Relaxed structures from a DFT study of Ta(NMe2)5 adsorbed on bare Cu(111)

They can include metastable forms and reference structures, such as a clean host or a free molecule. Learned potentials proposed many of the starting structures, and made any amorphous part.

A slab (C10Cu108H30N5Ta), relaxed in r2SCAN+rVV10 with the first 54 atoms held:
154
Lattice="13.0813 0 0 -6.5407 11.3288 0 0 0 30" pbc="T T F"
Cu 2.907 0 5
Cu 7.267 0 5
Cu 11.628 0 5
Cu 0.727 1.259 5
Cu 5.087 1.259 5
Cu 9.448 1.259 5
Cu -1.454 2.518 5
Cu 2.907 2.518 5
Cu 7.267 2.518 5
Cu 0.727 3.776 5
Cu 5.087 3.776 5
Cu 9.448 3.776 5
Cu -1.454 5.035 5
Cu 2.907 5.035 5
Cu 7.267 5.035 5
Cu -3.634 6.294 5
Cu 0.727 6.294 5
Cu 5.087 6.294 5
Cu -1.454 7.553 5
Cu 2.907 7.553 5
Cu 7.267 7.553 5
Cu -3.634 8.811 5
Cu 0.727 8.811 5
Cu 5.087 8.811 5
Cu -5.814 10.07 5
Cu -1.454 10.07 5
Cu 2.907 10.07 5
Cu 1.454 0 7.056
Cu 5.814 0 7.056
Cu 10.174 0 7.056
Cu -0.727 1.259 7.056
Cu 3.634 1.259 7.056
Cu 7.994 1.259 7.056
Cu 1.454 2.518 7.056
Cu 5.814 2.518 7.056
Cu 10.174 2.518 7.056
Cu -0.727 3.776 7.056
Cu 3.634 3.776 7.056
Cu 7.994 3.776 7.056
Cu -2.907 5.035 7.056
Cu 1.454 5.035 7.056
Cu 5.814 5.035 7.056
Cu -0.727 6.294 7.056
Cu 3.634 6.294 7.056
Cu 7.994 6.294 7.056
Cu -2.907 7.553 7.056
Cu 1.454 7.553 7.056
Cu 5.814 7.553 7.056
Cu -5.087 8.811 7.056
Cu -0.727 8.811 7.056
Cu 3.634 8.811 7.056
Cu -2.907 10.07 7.056
Cu 1.454 10.07 7.056
Cu 5.814 10.07 7.056
Cu 2.171 1.245 9.098
Cu 6.532 1.245 9.1
Cu 10.893 1.245 9.105
Cu -0.01 2.501 9.102
Cu 4.355 2.504 9.099
Cu 8.711 2.501 9.098
Cu 2.177 3.764 9.1
Cu 6.535 3.762 9.1
Cu 10.893 3.759 9.101
Cu -0.007 5.019 9.09
Cu 4.356 5.022 9.102
Cu 8.712 5.022 9.098
Cu -2.192 6.281 9.095
Cu 2.175 6.28 9.099
Cu 6.535 6.281 9.101
Cu -0.006 7.544 9.098
Cu 4.357 7.54 9.098
Cu 8.713 7.54 9.102
Cu -2.189 8.801 9.099
Cu 2.171 8.799 9.103
Cu 6.534 8.8 9.1
Cu -4.37 10.061 9.099
Cu -0.008 10.057 9.105
Cu 4.354 10.056 9.098
Cu -2.189 11.317 9.101
Cu 2.171 11.314 9.098
Cu 6.532 11.315 9.102
Cu 0.718 1.237 11.144
Cu 5.077 1.238 11.143
Cu 9.431 1.236 11.136
Cu 2.9 2.491 11.131
Cu 7.255 2.496 11.143
Cu 0.717 3.755 11.123
Cu 5.078 3.753 11.139
Cu 9.427 3.755 11.126
Cu -1.458 5.019 11.119
Cu 2.904 5.021 11.14
Cu 7.252 5.014 11.142
Cu 0.71 6.27 11.118
Cu 5.081 6.276 11.142
Cu 9.429 6.268 11.137
Cu -1.467 7.537 11.125
Cu 2.905 7.534 11.126
Cu 7.255 7.535 11.141
Cu -3.649 8.797 11.132
Cu 5.077 8.793 11.142
Cu -1.467 10.053 11.144
Cu 2.9 10.055 11.136
Cu 7.256 10.05 11.143
Cu -3.646 11.309 11.144
Cu 0.715 11.312 11.141
Cu 5.077 11.306 11.142
Cu 11.617 2.494 11.152
Cu 0.715 8.794 11.15
H -1.546 2.793 13.335
H 0.791 8.488 13.327
H 2.733 5.196 13.547
H 1.408 4.017 13.613
H 9.577 6.059 13.582
H -2.176 7.234 13.615
H 10.533 4.108 13.977
H 1.794 7.17 13.962
C 2.178 4.502 14.219
C -2.938 6.758 14.238
C 11.181 3.285 14.272
C 1.148 7.992 14.261
H 0.399 2.098 14.383
H -1.162 9.166 14.371
H 2.909 3.738 14.527
H -3.661 7.529 14.548
H 10.583 2.521 14.791
H 1.749 8.754 14.78
N -0.78 3.727 15.064
N 0.03 7.548 15.055
C 0.067 2.571 15.321
N 1.595 5.189 15.337
C -0.821 8.702 15.311
N -2.34 6.084 15.357
H 9.094 4.773 15.635
H 3.253 6.496 15.575
Ta -0.371 5.638 15.683
H -0.497 1.808 15.875
H 0.949 2.844 15.898
H -1.696 8.429 15.896
H -0.257 9.472 15.854
C 9.711 5.49 16.195
C 2.636 5.792 16.154
H 3.313 5.021 16.547
H 9.034 6.266 16.58
H 10.154 4.965 17.042
H 2.205 6.336 16.995
N -0.357 5.647 17.65
H -0.04 3.579 17.836
H -0.639 7.723 17.824
C -0.162 4.462 18.461
C -0.54 6.839 18.454
H -1.022 4.295 19.123
H 0.731 4.562 19.094
H -1.441 6.758 19.078
H 0.316 6.994 19.125

A slab (C10Cu108H30N5Ta), relaxed in r2SCAN+rVV10 with the first 54 atoms held:
154
Lattice="13.0813 0 0 -6.5407 11.3288 0 0 0 30" pbc="T T F"
Cu 2.907 0 5
Cu 7.267 0 5
Cu 11.628 0 5
Cu 0.727 1.259 5
Cu 5.087 1.259 5
Cu 9.448 1.259 5
Cu -1.454 2.518 5
Cu 2.907 2.518 5
Cu 7.267 2.518 5
Cu 0.727 3.776 5
Cu 5.087 3.776 5
Cu 9.448 3.776 5
Cu -1.454 5.035 5
Cu 2.907 5.035 5
Cu 7.267 5.035 5
Cu -3.634 6.294 5
Cu 0.727 6.294 5
Cu 5.087 6.294 5
Cu -1.454 7.553 5
Cu 2.907 7.553 5
Cu 7.267 7.553 5
Cu -3.634 8.811 5
Cu 0.727 8.811 5
Cu 5.087 8.811 5
Cu -5.814 10.07 5
Cu -1.454 10.07 5
Cu 2.907 10.07 5
Cu 1.454 0 7.056
Cu 5.814 0 7.056
Cu 10.174 0 7.056
Cu -0.727 1.259 7.056
Cu 3.634 1.259 7.056
Cu 7.994 1.259 7.056
Cu 1.454 2.518 7.056
Cu 5.814 2.518 7.056
Cu 10.174 2.518 7.056
Cu -0.727 3.776 7.056
Cu 3.634 3.776 7.056
Cu 7.994 3.776 7.056
Cu -2.907 5.035 7.056
Cu 1.454 5.035 7.056
Cu 5.814 5.035 7.056
Cu -0.727 6.294 7.056
Cu 3.634 6.294 7.056
Cu 7.994 6.294 7.056
Cu -2.907 7.553 7.056
Cu 1.454 7.553 7.056
Cu 5.814 7.553 7.056
Cu -5.087 8.811 7.056
Cu -0.727 8.811 7.056
Cu 3.634 8.811 7.056
Cu -2.907 10.07 7.056
Cu 1.454 10.07 7.056
Cu 5.814 10.07 7.056
Cu 2.173 1.247 9.1
Cu 6.532 1.243 9.1
Cu 10.893 1.245 9.103
Cu -0.01 2.502 9.104
Cu 4.354 2.504 9.1
Cu 8.711 2.502 9.098
Cu 2.175 3.763 9.098
Cu 6.533 3.76 9.099
Cu 10.893 3.758 9.104
Cu -0.005 5.022 9.097
Cu 4.357 5.022 9.098
Cu 8.712 5.022 9.095
Cu -2.187 6.285 9.103
Cu 2.176 6.281 9.097
Cu 6.533 6.283 9.098
Cu -0.01 7.541 9.104
Cu 4.355 7.539 9.101
Cu 8.712 7.542 9.1
Cu -2.188 8.798 9.105
Cu 2.176 8.797 9.096
Cu 6.532 8.8 9.101
Cu -4.369 10.059 9.101
Cu -0.008 10.057 9.098
Cu 4.351 10.054 9.098
Cu -2.19 11.318 9.098
Cu 2.17 11.311 9.096
Cu 6.533 11.316 9.101
Cu 0.722 1.235 11.141
Cu 5.075 1.241 11.143
Cu 9.425 1.232 11.127
Cu 2.897 2.497 11.141
Cu 7.252 2.495 11.14
Cu 0.719 3.756 11.129
Cu 5.075 3.755 11.142
Cu 9.428 3.753 11.127
Cu -1.464 5.015 11.129
Cu 2.905 5.015 11.13
Cu 7.246 5.016 11.127
Cu 0.724 6.275 11.128
Cu 5.076 6.275 11.142
Cu 9.433 6.276 11.126
Cu 2.899 7.535 11.14
Cu 7.254 7.533 11.14
Cu -3.652 8.794 11.142
Cu 0.726 8.799 11.129
Cu 5.076 8.789 11.143
Cu 2.897 10.05 11.142
Cu 7.255 10.049 11.143
Cu -1.463 10.06 11.131
Cu -3.644 11.31 11.142
Cu 0.714 11.309 11.144
Cu 5.075 11.298 11.13
Cu 11.617 2.492 11.153
Cu -1.466 7.538 11.153
H 11.77 2.088 13.236
H -1.574 7.846 13.237
H 8.592 4.012 13.674
H 0.866 4.29 13.699
H 9.311 5.63 13.673
H 1.598 5.902 13.713
H 10.29 2.743 13.975
H -0.107 7.176 13.988
C 11.241 2.272 14.208
C -1.058 7.65 14.214
C 8.817 4.892 14.31
C 1.358 5.022 14.344
H -3.632 7.816 14.342
H 0.731 2.108 14.382
H 11.059 1.267 14.617
H 7.84 5.299 14.616
H -0.876 8.651 14.633
H 2.326 4.606 14.663
N -1.024 3.077 15.076
N -1.889 6.843 15.065
C 0.217 2.359 15.325
C -3.134 7.563 15.293
N 9.644 4.545 15.435
N 0.518 5.374 15.459
H 8.768 2.625 15.676
H 1.403 7.288 15.712
H 0.006 1.408 15.833
Ta -1.462 4.961 15.754
H -2.931 8.513 15.806
H 0.899 2.943 15.938
H -3.827 6.978 15.895
C 8.979 3.54 16.25
C 1.178 6.375 16.283
H 8.014 3.918 16.618
H 2.135 5.99 16.665
H 9.594 3.265 17.108
H 0.554 6.654 17.133
N -1.481 4.96 17.721
H -0.035 3.45 17.91
H -2.934 6.468 17.881
C -0.657 4.09 18.535
C -2.333 5.82 18.518
H -3.014 5.227 19.144
H -1.276 3.446 19.174
H 0.004 4.674 19.191
H -1.735 6.456 19.185

A slab (C10Cu108H30N5Ta), relaxed in r2SCAN+rVV10 with the first 54 atoms held:
154
Lattice="13.0813 0 0 -6.5407 11.3288 0 0 0 30" pbc="T T F"
Cu 2.907 0 5
Cu 7.267 0 5
Cu 11.628 0 5
Cu 0.727 1.259 5
Cu 5.087 1.259 5
Cu 9.448 1.259 5
Cu -1.454 2.518 5
Cu 2.907 2.518 5
Cu 7.267 2.518 5
Cu 0.727 3.776 5
Cu 5.087 3.776 5
Cu 9.448 3.776 5
Cu -1.454 5.035 5
Cu 2.907 5.035 5
Cu 7.267 5.035 5
Cu -3.634 6.294 5
Cu 0.727 6.294 5
Cu 5.087 6.294 5
Cu -1.454 7.553 5
Cu 2.907 7.553 5
Cu 7.267 7.553 5
Cu -3.634 8.811 5
Cu 0.727 8.811 5
Cu 5.087 8.811 5
Cu -5.814 10.07 5
Cu -1.454 10.07 5
Cu 2.907 10.07 5
Cu 1.454 0 7.056
Cu 5.814 0 7.056
Cu 10.174 0 7.056
Cu -0.727 1.259 7.056
Cu 3.634 1.259 7.056
Cu 7.994 1.259 7.056
Cu 1.454 2.518 7.056
Cu 5.814 2.518 7.056
Cu 10.174 2.518 7.056
Cu -0.727 3.776 7.056
Cu 3.634 3.776 7.056
Cu 7.994 3.776 7.056
Cu -2.907 5.035 7.056
Cu 1.454 5.035 7.056
Cu 5.814 5.035 7.056
Cu -0.727 6.294 7.056
Cu 3.634 6.294 7.056
Cu 7.994 6.294 7.056
Cu -2.907 7.553 7.056
Cu 1.454 7.553 7.056
Cu 5.814 7.553 7.056
Cu -5.087 8.811 7.056
Cu -0.727 8.811 7.056
Cu 3.634 8.811 7.056
Cu -2.907 10.07 7.056
Cu 1.454 10.07 7.056
Cu 5.814 10.07 7.056
Cu 2.174 1.246 9.1
Cu 6.531 1.243 9.099
Cu 10.89 1.245 9.106
Cu -0.006 2.504 9.099
Cu 4.353 2.501 9.098
Cu 8.713 2.501 9.102
Cu 2.177 3.763 9.098
Cu 6.532 3.765 9.096
Cu 10.895 3.763 9.099
Cu -0.004 5.023 9.096
Cu 4.353 5.024 9.099
Cu 8.714 5.026 9.105
Cu -2.188 6.283 9.1
Cu 2.174 6.281 9.101
Cu 6.532 6.282 9.099
Cu -0.006 7.538 9.099
Cu 4.352 7.541 9.1
Cu 8.714 7.54 9.104
Cu -2.187 8.798 9.101
Cu 2.171 8.795 9.098
Cu 6.532 8.802 9.099
Cu -4.37 10.06 9.097
Cu -0.008 10.055 9.099
Cu 4.352 10.057 9.098
Cu -2.188 11.314 9.101
Cu 2.171 11.315 9.103
Cu 6.534 11.317 9.098
Cu 0.718 1.237 11.138
Cu 5.073 1.239 11.143
Cu 2.896 2.497 11.142
Cu 7.248 2.499 11.125
Cu 11.62 2.495 11.135
Cu 0.725 3.759 11.129
Cu 5.066 3.755 11.129
Cu 9.437 3.757 11.133
Cu -1.456 5.013 11.125
Cu 2.896 5.016 11.143
Cu 7.252 5.02 11.134
Cu 0.717 6.274 11.143
Cu 5.072 6.276 11.137
Cu 9.442 6.279 11.15
Cu -1.456 7.537 11.137
Cu 2.895 7.531 11.143
Cu 7.251 7.539 11.134
Cu -3.645 8.804 11.129
Cu 0.717 8.791 11.142
Cu 5.075 8.791 11.143
Cu 2.897 10.039 11.129
Cu -1.465 10.052 11.143
Cu 7.257 10.052 11.142
Cu -3.645 11.312 11.143
Cu 0.707 11.306 11.137
Cu 5.08 11.303 11.134
Cu 9.43 1.236 11.151
H 8.805 0.952 13.24
H -2.997 6.634 13.221
H -0.815 2.242 13.723
H 7.018 3.614 13.678
H -1.205 3.969 13.679
H 6.629 5.342 13.704
H 10.359 1.342 14.012
H 8.531 6.248 13.998
C 9.329 1.066 14.223
C -3.521 6.525 14.206
H 6.763 1.413 14.313
C -0.876 3.162 14.338
C 6.687 4.427 14.328
H -0.954 6.176 14.293
H 5.654 4.216 14.646
H -3.5 7.534 14.645
H 9.308 0.06 14.669
H 0.156 3.377 14.658
N 8.656 2.039 15.043
N -2.846 5.558 15.03
C -1.485 6.024 15.248
C 7.295 1.573 15.266
N 7.583 4.595 15.443
N 11.306 3.005 15.453
H 11.8 0.959 15.74
Ta 9.445 3.801 15.731
H 7.083 6.643 15.712
H 7.309 0.606 15.786
H -0.913 5.319 15.847
H -1.498 6.997 15.759
H 6.723 2.283 15.86
C 11.752 1.906 16.297
C 7.132 5.7 16.277
H -0.319 2.102 16.683
H 6.121 5.504 16.662
H 11.078 1.766 17.143
H 7.803 5.849 17.123
N 9.442 3.812 17.7
H 7.628 2.772 17.879
H -1.833 4.869 17.867
C 8.409 3.197 18.508
C 10.476 4.434 18.502
H 8.822 2.394 19.134
H 10.06 5.231 19.133
H -2.127 3.699 19.164
H 7.944 3.935 19.177

A slab (C10Cu108H30N5Ta), relaxed in r2SCAN+rVV10 with the first 54 atoms held:
154
Lattice="13.0813 0 0 -6.5407 11.3288 0 0 0 30" pbc="T T F"
Cu 2.907 0 5
Cu 7.267 0 5
Cu 11.628 0 5
Cu 0.727 1.259 5
Cu 5.087 1.259 5
Cu 9.448 1.259 5
Cu -1.454 2.518 5
Cu 2.907 2.518 5
Cu 7.267 2.518 5
Cu 0.727 3.776 5
Cu 5.087 3.776 5
Cu 9.448 3.776 5
Cu -1.454 5.035 5
Cu 2.907 5.035 5
Cu 7.267 5.035 5
Cu -3.634 6.294 5
Cu 0.727 6.294 5
Cu 5.087 6.294 5
Cu -1.454 7.553 5
Cu 2.907 7.553 5
Cu 7.267 7.553 5
Cu -3.634 8.811 5
Cu 0.727 8.811 5
Cu 5.087 8.811 5
Cu -5.814 10.07 5
Cu -1.454 10.07 5
Cu 2.907 10.07 5
Cu 1.454 0 7.056
Cu 5.814 0 7.056
Cu 10.174 0 7.056
Cu -0.727 1.259 7.056
Cu 3.634 1.259 7.056
Cu 7.994 1.259 7.056
Cu 1.454 2.518 7.056
Cu 5.814 2.518 7.056
Cu 10.174 2.518 7.056
Cu -0.727 3.776 7.056
Cu 3.634 3.776 7.056
Cu 7.994 3.776 7.056
Cu -2.907 5.035 7.056
Cu 1.454 5.035 7.056
Cu 5.814 5.035 7.056
Cu -0.727 6.294 7.056
Cu 3.634 6.294 7.056
Cu 7.994 6.294 7.056
Cu -2.907 7.553 7.056
Cu 1.454 7.553 7.056
Cu 5.814 7.553 7.056
Cu -5.087 8.811 7.056
Cu -0.727 8.811 7.056
Cu 3.634 8.811 7.056
Cu -2.907 10.07 7.056
Cu 1.454 10.07 7.056
Cu 5.814 10.07 7.056
Cu 2.171 1.249 9.097
Cu 6.535 1.249 9.1
Cu 10.894 1.245 9.104
Cu -0.009 2.505 9.101
Cu 4.352 2.506 9.102
Cu 8.714 2.504 9.101
Cu 2.171 3.765 9.1
Cu 6.533 3.766 9.098
Cu 10.892 3.762 9.101
Cu -0.011 5.018 9.097
Cu 4.352 5.024 9.098
Cu 8.712 5.021 9.101
Cu -2.19 6.277 9.099
Cu 2.173 6.281 9.099
Cu 6.533 6.279 9.1
Cu -0.008 7.537 9.097
Cu 4.356 7.539 9.1
Cu 8.715 7.539 9.106
Cu -2.189 8.797 9.103
Cu 2.174 8.796 9.097
Cu 6.534 8.796 9.1
Cu -4.367 10.053 9.102
Cu -0.004 10.055 9.095
Cu 4.357 10.057 9.098
Cu -2.188 11.317 9.098
Cu 2.175 11.317 9.099
Cu 6.535 11.317 9.097
Cu 0.713 1.239 11.14
Cu 5.079 1.24 11.134
Cu 9.436 1.243 11.142
Cu 2.891 2.501 11.137
Cu 7.256 2.506 11.137
Cu 11.617 2.498 11.143
Cu 0.714 3.754 11.143
Cu 5.078 3.765 11.134
Cu 9.437 3.759 11.144
Cu -1.465 5.013 11.142
Cu 2.897 5.013 11.141
Cu 7.257 5.017 11.144
Cu 0.717 6.262 11.128
Cu 5.077 6.274 11.144
Cu 9.437 6.27 11.144
Cu -1.465 7.524 11.131
Cu 2.9 7.527 11.138
Cu 7.255 7.532 11.14
Cu 0.718 8.789 11.129
Cu 5.078 8.79 11.143
Cu 2.904 10.042 11.124
Cu -1.454 10.052 11.128
Cu 7.251 10.051 11.135
Cu -3.648 11.317 11.121
Cu 0.713 11.309 11.131
Cu 5.078 11.308 11.139
Cu -3.642 8.79 11.151
H 8.629 0.656 13.33
H -3.304 9.122 13.288
H 5.474 1.58 13.622
H -0.153 8.194 13.615
H 3.701 1.542 13.666
H 1.619 8.253 13.655
H 2.048 10.352 14.018
H -3.259 10.754 13.985
C -3.268 9.697 14.246
C 8.592 0.078 14.282
C 4.609 1.708 14.279
H 7.512 2.445 14.331
H -2.2 7.327 14.279
C 0.714 8.069 14.268
H 4.573 2.763 14.594
H 0.765 7.01 14.569
H 9.531 0.316 14.806
H -4.212 9.458 14.759
N -2.116 9.313 15.022
N 7.433 0.452 15.056
C -2.186 7.875 15.236
C 7.496 1.888 15.283
N 4.673 0.802 15.396
N 0.641 8.959 15.397
H 2.569 0.801 15.678
H 2.743 8.962 15.693
Ta -0.615 10.544 15.693
H 8.423 2.146 15.814
H -1.343 7.518 15.824
H -3.118 7.617 15.759
H 6.648 2.238 15.868
C 3.499 0.973 16.238
C 1.809 8.781 16.245
H 3.452 1.998 16.631
H 1.856 7.752 16.627
H 3.519 0.279 17.08
H 1.782 9.466 17.094
N -0.621 10.532 17.66
H -1.387 8.584 17.816
H 6.688 1.148 17.85
C 6.359 0.318 18.474
C -1.054 9.402 18.455
H 7.196 0.025 19.123
H 5.546 0.676 19.121
H -0.236 9.03 19.088
H -1.886 9.68 19.116

A slab (C10Cu108H30N5Ta), relaxed in r2SCAN+rVV10 with the first 54 atoms held:
154
Lattice="13.0813 0 0 -6.5407 11.3288 0 0 0 30" pbc="T T F"
Cu 2.907 0 5
Cu 7.267 0 5
Cu 11.628 0 5
Cu 0.727 1.259 5
Cu 5.087 1.259 5
Cu 9.448 1.259 5
Cu -1.454 2.518 5
Cu 2.907 2.518 5
Cu 7.267 2.518 5
Cu 0.727 3.776 5
Cu 5.087 3.776 5
Cu 9.448 3.776 5
Cu -1.454 5.035 5
Cu 2.907 5.035 5
Cu 7.267 5.035 5
Cu -3.634 6.294 5
Cu 0.727 6.294 5
Cu 5.087 6.294 5
Cu -1.454 7.553 5
Cu 2.907 7.553 5
Cu 7.267 7.553 5
Cu -3.634 8.811 5
Cu 0.727 8.811 5
Cu 5.087 8.811 5
Cu -5.814 10.07 5
Cu -1.454 10.07 5
Cu 2.907 10.07 5
Cu 1.454 0 7.056
Cu 5.814 0 7.056
Cu 10.174 0 7.056
Cu -0.727 1.259 7.056
Cu 3.634 1.259 7.056
Cu 7.994 1.259 7.056
Cu 1.454 2.518 7.056
Cu 5.814 2.518 7.056
Cu 10.174 2.518 7.056
Cu -0.727 3.776 7.056
Cu 3.634 3.776 7.056
Cu 7.994 3.776 7.056
Cu -2.907 5.035 7.056
Cu 1.454 5.035 7.056
Cu 5.814 5.035 7.056
Cu -0.727 6.294 7.056
Cu 3.634 6.294 7.056
Cu 7.994 6.294 7.056
Cu -2.907 7.553 7.056
Cu 1.454 7.553 7.056
Cu 5.814 7.553 7.056
Cu -5.087 8.811 7.056
Cu -0.727 8.811 7.056
Cu 3.634 8.811 7.056
Cu -2.907 10.07 7.056
Cu 1.454 10.07 7.056
Cu 5.814 10.07 7.056
Cu 2.175 1.244 9.097
Cu 6.536 1.245 9.095
Cu 10.893 1.248 9.089
Cu -0.004 2.504 9.091
Cu 4.353 2.502 9.096
Cu 8.711 2.505 9.092
Cu 2.171 3.759 9.094
Cu 6.533 3.765 9.097
Cu 10.892 3.766 9.094
Cu -0.01 5.015 9.094
Cu 4.354 5.019 9.097
Cu 8.714 5.025 9.096
Cu -2.188 6.279 9.098
Cu 2.173 6.285 9.091
Cu 6.535 6.279 9.096
Cu -0.005 7.538 9.09
Cu 4.356 7.536 9.094
Cu 8.716 7.54 9.096
Cu -2.186 8.797 9.094
Cu 2.188 8.821 9.144
Cu 6.529 8.8 9.097
Cu -4.364 10.056 9.098
Cu -0.009 10.058 9.091
Cu 4.327 10.053 9.146
Cu -2.186 11.317 9.097
Cu 6.535 11.315 9.087
Cu 2.187 11.29 9.152
Cu 0.723 1.248 11.132
Cu 5.072 1.24 11.14
Cu 9.436 1.264 11.104
Cu -1.452 2.513 11.118
Cu 2.897 2.497 11.141
Cu 7.253 2.502 11.132
Cu 5.077 3.748 11.132
Cu 0.718 3.756 11.143
Cu 9.439 3.769 11.134
Cu -1.464 5.018 11.141
Cu 2.892 5.005 11.121
Cu 7.262 5.012 11.137
Cu 0.714 6.262 11.112
Cu 5.084 6.266 11.13
Cu 9.438 6.276 11.142
Cu -1.47 7.53 11.133
Cu 2.909 7.523 11.115
Cu 7.265 7.527 11.125
Cu -3.642 8.79 11.136
Cu 0.702 8.794 11.104
Cu 5.075 8.78 11.138
Cu -1.472 10.048 11.134
Cu 7.261 10.056 11.117
Cu -3.641 11.311 11.137
Cu 0.701 11.31 11.124
Cu 5.092 11.318 11.097
Cu 2.908 10.026 11.54
H 1.311 8.185 13.221
H 9.506 1.163 13.262
H 5.277 5.916 13.412
H 6.925 10.614 13.438
H 7.576 0.151 13.493
H 11.088 0.371 13.471
H 6.62 8.874 13.595
H 3.58 6.243 13.797
H 1.262 6.51 13.761
N 2.858 10.427 13.765
C 10.066 0.41 13.85
C 1.197 7.556 14.11
H 0.822 9.847 14.131
C 4.571 6.145 14.235
C 6.773 9.792 14.164
C 1.465 10.718 14.165
H 0.176 7.694 14.5
H 7.034 6.881 14.711
H -5.369 9.706 14.729
H 10.085 0.797 14.881
H 4.587 5.27 14.901
N 4.978 7.349 14.93
N 5.644 10.075 15.027
H -0.431 0.813 15.065
N 2.212 7.851 15.087
Ta 3.888 9.03 15.114
H 1.428 11.146 15.178
C 6.302 7.122 15.495
H 2.186 5.853 15.787
C 5.939 11.303 15.754
H 6.657 7.99 16.044
H 6.269 6.265 16.18
C 2.093 6.877 16.17
H -6.22 11.184 16.34
H 11.668 0.242 16.428
H 1.109 6.956 16.65
H 2.863 7.027 16.927
H 1.577 9.719 16.89
N 3.67 9.516 17.014
H 5.685 9.29 17.572
C 2.377 9.783 17.626
C 4.709 9.443 18.027
H 2.362 10.784 18.074
H 2.168 9.058 18.424
H 4.743 10.366 18.62
H 4.514 8.613 18.72

A slab (C10Cu108H30N5Ta), relaxed in rev-vdW-DF2 with the first 54 atoms held:
154
Lattice="13.2553 0 0 -6.6277 11.4794 0 0 0 30.399" pbc="T T F"
Cu 2.946 0 5.066
Cu 7.364 0 5.066
Cu 11.783 0 5.066
Cu 0.737 1.276 5.066
Cu 5.155 1.276 5.066
Cu 9.574 1.276 5.066
Cu -1.473 2.551 5.066
Cu 2.946 2.551 5.066
Cu 7.364 2.551 5.066
Cu 0.737 3.826 5.066
Cu 5.155 3.826 5.066
Cu 9.574 3.826 5.066
Cu -1.473 5.102 5.066
Cu 2.946 5.102 5.066
Cu 7.364 5.102 5.066
Cu -3.682 6.378 5.066
Cu 0.737 6.378 5.066
Cu 5.155 6.378 5.066
Cu -1.473 7.654 5.066
Cu 2.946 7.654 5.066
Cu 7.364 7.654 5.066
Cu -3.682 8.928 5.066
Cu 0.737 8.928 5.066
Cu 5.155 8.928 5.066
Cu -5.891 10.204 5.066
Cu -1.473 10.204 5.066
Cu 2.946 10.204 5.066
Cu 1.473 0 7.15
Cu 5.891 0 7.15
Cu 10.309 0 7.15
Cu -0.737 1.276 7.15
Cu 3.682 1.276 7.15
Cu 8.1 1.276 7.15
Cu 1.473 2.551 7.15
Cu 5.891 2.551 7.15
Cu 10.309 2.551 7.15
Cu -0.737 3.826 7.15
Cu 3.682 3.826 7.15
Cu 8.1 3.826 7.15
Cu -2.946 5.102 7.15
Cu 1.473 5.102 7.15
Cu 5.891 5.102 7.15
Cu -0.737 6.378 7.15
Cu 3.682 6.378 7.15
Cu 8.1 6.378 7.15
Cu -2.946 7.654 7.15
Cu 1.473 7.654 7.15
Cu 5.891 7.654 7.15
Cu -5.155 8.928 7.15
Cu -0.737 8.928 7.15
Cu 3.682 8.928 7.15
Cu -2.946 10.204 7.15
Cu 1.473 10.204 7.15
Cu 5.891 10.204 7.15
Cu 2.198 1.257 9.217
Cu 6.617 1.258 9.221
Cu 11.035 1.256 9.223
Cu -0.013 2.529 9.218
Cu 4.411 2.533 9.218
Cu 8.825 2.53 9.218
Cu 2.203 3.81 9.219
Cu 6.619 3.808 9.22
Cu 11.034 3.805 9.219
Cu -0.009 5.083 9.21
Cu 4.41 5.085 9.222
Cu 8.825 5.085 9.219
Cu -2.224 6.361 9.215
Cu 2.202 6.359 9.218
Cu 6.618 6.359 9.221
Cu -0.008 7.64 9.214
Cu 4.412 7.636 9.219
Cu 8.826 7.635 9.222
Cu -2.221 8.914 9.216
Cu 2.198 8.912 9.222
Cu 6.617 8.912 9.22
Cu -4.431 10.19 9.217
Cu -0.011 10.187 9.222
Cu 4.408 10.186 9.219
Cu -2.221 11.464 9.22
Cu 2.198 11.46 9.219
Cu 6.616 11.461 9.22
Cu 0.722 1.246 11.291
Cu 5.14 1.248 11.293
Cu 9.555 1.246 11.289
Cu 2.933 2.518 11.278
Cu 7.348 2.523 11.293
Cu 11.767 2.52 11.297
Cu 0.717 3.796 11.268
Cu 5.14 3.797 11.29
Cu 9.552 3.798 11.28
Cu -1.484 5.076 11.269
Cu 2.934 5.079 11.292
Cu 7.345 5.074 11.293
Cu 0.717 6.35 11.269
Cu 9.554 6.346 11.292
Cu 5.141 6.352 11.293
Cu -1.486 7.631 11.269
Cu 2.935 7.627 11.282
Cu 7.347 7.628 11.291
Cu -3.701 8.908 11.278
Cu 0.72 8.904 11.296
Cu 5.139 8.902 11.293
Cu -1.49 10.179 11.292
Cu 2.932 10.179 11.29
Cu 7.347 10.177 11.292
Cu -3.698 11.453 11.293
Cu 0.721 11.453 11.293
Cu 5.139 11.45 11.293
H -1.529 2.856 13.741
H 2.474 5.031 13.706
H -3.308 6.387 13.684
H 0.695 8.56 13.761
H 1.063 3.956 13.913
H -1.903 7.467 13.914
H 10.677 4.208 14.249
H 1.737 7.203 14.269
C 1.92 4.396 14.447
C -2.763 7.019 14.436
C 11.265 3.363 14.626
C 1.148 8.048 14.646
H 2.62 3.58 14.724
H -3.47 7.83 14.712
H 0.244 2.095 15.127
H 10.577 2.617 15.075
H 1.834 8.789 15.106
H -1.088 9.317 15.136
N -0.975 3.795 15.563
N 1.485 5.155 15.588
N -2.337 6.253 15.576
N 0.125 7.613 15.574
H 9.12 5.105 15.661
H 3.282 6.303 15.695
C -0.194 2.637 15.99
C -0.658 8.77 16
Ta -0.427 5.703 16.09
C 2.624 5.675 16.331
C 9.774 5.728 16.306
H -0.843 1.916 16.525
H -0.012 9.488 16.543
H 0.623 2.936 16.66
H 3.246 4.845 16.72
H 9.15 6.556 16.697
H -1.481 8.47 16.662
H 10.094 5.109 17.155
H 2.297 6.288 17.182
N -0.436 5.699 18.078
H -1.272 3.766 18.267
H 0.398 7.631 18.284
C -0.909 4.589 18.894
C 0.027 6.805 18.904
H -0.1 4.202 19.544
H -0.79 7.19 19.544
H -1.738 4.912 19.554
H 0.847 6.479 19.573
